Relaxed structures: Fm-3m BaS(100) on Pm-3m SrTiO3(100)

4 cells of BaS(100) on 5 of SrTiO3(100), with [01-1] along [012]; the film is strained by −3.4% and −3.4% in the plane and +1.4% along its normal. The learned potential PET-MAD placed the film on the substrate, for up to three pairs of terminations. DFT then relaxed up to 6 Å on each side of the interface, with the rest of the substrate held and the rest of the film rigid, and the same atoms of each slab alone.

The interface (24 Ba, 75 O, 24 S, 25 Sr and 25 Ti atoms), relaxed in r2SCAN+rVV10:
173
Lattice="3.902 7.804 0 -7.804 3.902 0 0 0 50.4" pbc="T T F"
O -1.954 1.948 6.945
O -5.856 5.85 6.945
O -1.954 5.85 6.945
O 1.948 5.85 6.945
O -1.954 9.752 6.945
Sr -7.8 3.904 7.154
Sr -3.898 3.904 7.154
Sr 0.004 3.904 7.154
Sr -3.898 7.806 7.154
Sr 0.004 7.806 7.154
Ti -1.95 1.952 8.846
Ti -5.852 5.854 8.846
Ti -1.95 5.854 8.846
Ti 1.952 5.854 8.846
Ti -1.95 9.756 8.846
O -0.001 1.949 8.891
O -5.854 3.9 8.89
O -1.952 3.9 8.89
O 1.95 3.9 8.89
O -3.903 5.851 8.891
O -0.001 5.851 8.891
O -1.952 7.802 8.89
O 1.95 7.802 8.89
O -3.903 9.753 8.891
O -0.001 9.753 8.891
O -1.952 1.949 10.857
Sr -7.802 3.903 10.899
Sr -3.9 3.903 10.899
Sr 0.002 3.903 10.899
O -5.854 5.851 10.857
O -1.952 5.851 10.857
O 1.95 5.851 10.857
Sr -3.9 7.805 10.899
Sr 0.002 7.805 10.899
O -1.952 9.753 10.857
O -3.902 1.951 12.792
Ti -1.951 1.951 12.792
O 0 1.951 12.792
O -5.853 3.902 12.792
O -1.951 3.902 12.792
O 1.951 3.902 12.792
Ti -5.853 5.853 12.792
O -3.902 5.853 12.792
Ti -1.951 5.853 12.792
O 0 5.853 12.792
Ti 1.951 5.853 12.792
O -1.951 7.804 12.792
O 1.951 7.804 12.792
O -3.902 9.755 12.792
Ti -1.951 9.755 12.792
Sr 0 0 14.743
O -1.951 1.951 14.743
Sr -3.902 3.902 14.743
Sr 0 3.902 14.743
O -5.853 5.853 14.743
O -1.951 5.853 14.743
O 1.951 5.853 14.743
Sr -3.902 7.804 14.743
Sr 0 7.804 14.743
O -1.951 9.755 14.743
O -3.902 1.951 16.694
Ti -1.951 1.951 16.694
O 0 1.951 16.694
O -5.853 3.902 16.694
O -1.951 3.902 16.694
O 1.951 3.902 16.694
Ti -5.853 5.853 16.694
O -3.902 5.853 16.694
Ti -1.951 5.853 16.694
O 0 5.853 16.694
Ti 1.951 5.853 16.694
O -1.951 7.804 16.694
O 1.951 7.804 16.694
O -3.902 9.755 16.694
Ti -1.951 9.755 16.694
Sr 0 0 18.645
O -1.951 1.951 18.645
Sr -3.902 3.902 18.645
Sr 0 3.902 18.645
O -5.853 5.853 18.645
O -1.951 5.853 18.645
O 1.951 5.853 18.645
Sr -3.902 7.804 18.645
Sr 0 7.804 18.645
O -1.951 9.755 18.645
O 0.019 1.964 20.542
O -5.829 3.901 20.512
O -3.904 9.756 20.521
Ti -1.972 9.754 20.55
Ti -1.978 1.922 20.576
O -1.951 3.909 20.596
Ti -5.89 5.831 20.553
Ti -1.959 5.836 20.639
Ti 1.948 5.827 20.576
O -3.896 5.879 20.61
O 0.018 5.852 20.602
O -1.925 7.823 20.608
O 1.961 7.824 20.563
O -3.893 1.965 20.662
O -5.843 7.809 20.663
O -1.784 1.966 22.544
O -5.882 5.666 22.522
O 2.007 6.007 22.541
O -2.139 9.838 22.51
Sr -0.103 3.927 22.637
Sr -3.876 3.979 22.58
O -1.932 5.855 22.593
Sr -3.805 7.737 22.59
Sr 3.83 7.8 22.641
Sr -0.038 7.673 22.662
O -3.91 1.994 24.056
O -5.795 7.775 24.063
Ti -5.954 5.827 24.328
Ti -1.954 9.781 24.305
Ti -2.11 1.889 24.367
Ti 1.984 5.662 24.363
O -1.895 7.912 24.525
O 0.05 2.041 24.575
O -5.777 3.937 24.589
O -1.94 3.928 24.616
O 0.134 5.835 24.574
O -3.877 5.895 24.598
O 1.922 7.897 24.586
O -3.881 9.769 24.59
Ti -2.025 5.809 24.737
S -3.73 2.09 27.234
Ba -0.736 3.073 27.208
S -1.865 5.98 27.185
Ba 1.091 7.072 27.236
S -5.725 7.984 27.232
Ba -4.771 4.899 27.288
Ba -2.907 8.937 27.308
S -7.689 4.05 27.613
Ba -3.764 2.098 30.499
S -0.852 3.103 30.505
S -4.734 5.029 30.508
Ba -1.828 5.997 30.537
S 1.07 6.971 30.509
Ba -5.734 7.957 30.498
S -2.794 8.907 30.508
Ba -7.69 4.057 30.599
S -3.778 2.102 33.76
Ba -0.851 3.077 33.76
S -7.68 4.053 33.76
Ba -4.753 5.028 33.76
S -1.827 6.004 33.76
Ba 1.1 6.979 33.76
S -5.729 7.955 33.76
Ba -2.802 8.93 33.76
Ba -3.778 2.102 36.999
S -0.851 3.077 36.999
Ba -7.68 4.053 36.999
S -4.753 5.028 36.999
Ba -1.827 6.004 36.999
S 1.1 6.979 36.999
Ba -5.729 7.955 36.999
S -2.802 8.93 36.999
Ba -0.848 3.08 40.243
Ba -4.75 5.032 40.243
Ba 1.103 6.982 40.243
Ba -2.798 8.934 40.243
S -3.774 2.107 40.253
S -7.676 4.058 40.253
S -1.823 6.008 40.253
S -5.725 7.96 40.253
Ba -3.774 2.099 43.44
S -0.847 3.076 43.412
Ba -7.676 4.05 43.44
S -4.749 5.027 43.412
Ba -1.823 6.001 43.44
S 1.104 6.978 43.412
Ba -5.725 7.952 43.44
S -2.798 8.929 43.412

The strained slab of Fm-3m BaS(100) alone (24 Ba and 24 S atoms), relaxed in r2SCAN+rVV10:
48
Lattice="3.902 7.804 0 -7.804 3.902 0 0 0 30.24" pbc="T T F"
S -3.776 2.116 7.089
Ba -0.849 3.09 7.06
S -7.678 4.067 7.089
Ba -4.751 5.041 7.06
S -1.825 6.018 7.089
Ba 1.102 6.992 7.06
S -5.727 7.969 7.089
Ba -2.8 8.943 7.06
S -0.854 3.094 10.247
S -4.756 5.045 10.247
S 1.097 6.996 10.247
S -2.805 8.947 10.247
Ba -3.781 2.116 10.256
Ba -7.683 4.067 10.256
Ba -1.83 6.018 10.256
Ba -5.731 7.969 10.256
S -3.781 2.115 13.5
Ba -0.855 3.091 13.5
S -7.683 4.066 13.5
Ba -4.757 5.042 13.5
S -1.83 6.017 13.5
Ba 1.096 6.993 13.5
S -5.732 7.968 13.5
Ba -2.806 8.944 13.5
Ba -3.781 2.115 16.739
S -0.855 3.091 16.739
Ba -7.683 4.066 16.739
S -4.757 5.042 16.739
Ba -1.83 6.017 16.739
S 1.096 6.993 16.739
Ba -5.732 7.968 16.739
S -2.806 8.944 16.739
S -3.778 2.12 19.993
Ba -0.851 3.094 19.984
S -7.68 4.071 19.993
Ba -4.753 5.045 19.984
S -1.827 6.022 19.993
Ba 1.1 6.996 19.984
S -5.729 7.973 19.993
Ba -2.802 8.947 19.984
Ba -3.777 2.113 23.18
S -0.851 3.09 23.152
Ba -7.679 4.064 23.18
S -4.753 5.04 23.152
Ba -1.826 6.015 23.18
S 1.1 6.992 23.152
Ba -5.728 7.966 23.18
S -2.802 8.943 23.152

The interface (24 Ba, 75 O, 24 S, 25 Sr and 25 Ti atoms), relaxed in r2SCAN+rVV10:
173
Lattice="3.902 7.804 0 -7.804 3.902 0 0 0 50.4" pbc="T T F"
O -3.856 1.979 6.886
O 0.046 1.979 6.886
O -5.815 3.936 6.88
O -1.913 3.936 6.88
O -3.856 5.881 6.886
O 0.046 5.881 6.886
O -5.815 7.838 6.88
O -1.913 7.838 6.88
O 1.989 7.838 6.88
O -3.856 9.783 6.886
Ti -2.012 1.905 6.974
Ti -5.914 5.807 6.974
Ti -2.012 5.807 6.974
Ti 1.89 5.807 6.974
Ti -2.012 9.709 6.974
Sr -3.937 3.886 8.714
Sr -0.035 3.886 8.714
Sr -3.937 7.788 8.714
Sr -0.035 7.788 8.714
Sr 3.867 7.788 8.714
O -1.932 1.957 8.814
O -5.834 5.859 8.814
O -1.932 5.859 8.814
O 1.97 5.859 8.814
O -1.932 9.761 8.814
Ti -1.994 1.948 10.782
O -3.88 1.952 10.764
O 0.022 1.952 10.764
O -5.825 3.902 10.765
O -1.923 3.902 10.765
Ti -5.896 5.85 10.782
Ti -1.994 5.85 10.782
Ti 1.908 5.85 10.782
O -3.88 5.854 10.764
O 0.022 5.854 10.764
O -5.825 7.804 10.765
O -1.923 7.804 10.765
O 1.979 7.804 10.765
O -3.88 9.755 10.764
Ti -1.994 9.752 10.782
Sr 0 0 12.704
O -1.951 1.951 12.704
Sr -3.902 3.902 12.704
Sr 0 3.902 12.704
O -5.853 5.853 12.704
O -1.951 5.853 12.704
O 1.951 5.853 12.704
Sr -3.902 7.804 12.704
Sr 0 7.804 12.704
O -1.951 9.755 12.704
O -3.902 1.951 14.655
Ti -1.951 1.951 14.655
O 0 1.951 14.655
O -5.853 3.902 14.655
O -1.951 3.902 14.655
O 1.951 3.902 14.655
Ti -5.853 5.853 14.655
O -3.902 5.853 14.655
Ti -1.951 5.853 14.655
O 0 5.853 14.655
Ti 1.951 5.853 14.655
O -1.951 7.804 14.655
O 1.951 7.804 14.655
O -3.902 9.755 14.655
Ti -1.951 9.755 14.655
Sr 0 0 16.606
O -1.951 1.951 16.606
Sr -3.902 3.902 16.606
Sr 0 3.902 16.606
O -5.853 5.853 16.606
O -1.951 5.853 16.606
O 1.951 5.853 16.606
Sr -3.902 7.804 16.606
Sr 0 7.804 16.606
O -1.951 9.755 16.606
O -3.902 1.951 18.557
Ti -1.951 1.951 18.557
O 0 1.951 18.557
O -5.853 3.902 18.557
O -1.951 3.902 18.557
O 1.951 3.902 18.557
Ti -5.853 5.853 18.557
O -3.902 5.853 18.557
Ti -1.951 5.853 18.557
O 0 5.853 18.557
Ti 1.951 5.853 18.557
O -1.951 7.804 18.557
O 1.951 7.804 18.557
O -3.902 9.755 18.557
Ti -1.951 9.755 18.557
Sr 3.899 7.803 20.449
O -1.93 1.953 20.493
Sr -3.922 3.9 20.457
Sr 0.001 3.882 20.457
O -5.853 5.836 20.492
O -1.948 5.852 20.536
O 1.95 5.873 20.489
Sr -3.906 7.821 20.457
Sr 0.016 7.806 20.456
O -1.966 9.756 20.488
O -3.904 1.953 22.331
O -5.852 7.803 22.329
Ti -2.004 1.944 22.506
O -0.029 1.952 22.484
O -5.853 3.934 22.469
O -1.973 3.908 22.505
Ti -1.955 5.848 22.486
O -0.003 5.827 22.503
Ti 1.951 5.803 22.5
Ti -5.865 5.895 22.506
O -3.891 5.877 22.503
O -1.923 7.797 22.503
O 1.948 7.778 22.472
O -3.872 9.754 22.457
Ti -1.912 9.761 22.499
Sr 3.889 7.791 24.092
Sr -0.086 3.832 24.244
Sr -3.974 3.99 24.244
Sr 0.057 7.717 24.232
Sr -3.811 7.866 24.232
O -2.13 1.892 24.394
O 2.034 5.694 24.382
O -5.902 6.021 24.392
O -1.804 9.828 24.381
O -1.938 5.85 24.533
Ba -1.893 5.831 27.239
Ba -3.821 1.926 27.331
Ba -5.794 7.774 27.334
S -0.85 2.924 27.4
S -4.787 4.79 27.401
S 1.013 6.861 27.402
S -2.921 8.724 27.401
Ba -7.73 3.867 27.643
S -3.834 1.924 30.559
Ba -0.915 2.927 30.598
Ba -4.78 4.856 30.599
S -1.884 5.824 30.629
Ba 1.013 6.794 30.597
S -5.786 7.776 30.559
Ba -2.852 8.721 30.597
S -7.736 3.873 30.657
Ba -3.834 1.922 33.839
S -0.908 2.898 33.839
Ba -7.736 3.873 33.839
S -4.81 4.849 33.839
Ba -1.883 5.824 33.839
S 1.043 6.8 33.839
Ba -5.785 7.776 33.839
S -2.859 8.751 33.839
S -3.834 1.922 37.078
Ba -0.908 2.898 37.078
S -7.736 3.873 37.078
Ba -4.81 4.849 37.078
S -1.883 5.824 37.078
Ba 1.043 6.8 37.078
S -5.785 7.776 37.078
Ba -2.859 8.751 37.078
Ba -3.831 1.926 40.323
S -0.905 2.903 40.332
Ba -7.733 3.877 40.323
S -4.807 4.854 40.332
Ba -1.88 5.828 40.323
S 1.046 6.805 40.332
Ba -5.782 7.779 40.323
S -2.856 8.756 40.332
S -3.831 1.921 43.491
Ba -0.904 2.896 43.519
S -7.732 3.872 43.491
Ba -4.806 4.846 43.519
S -1.879 5.823 43.491
Ba 1.047 6.797 43.519
S -5.781 7.774 43.491
Ba -2.855 8.748 43.519
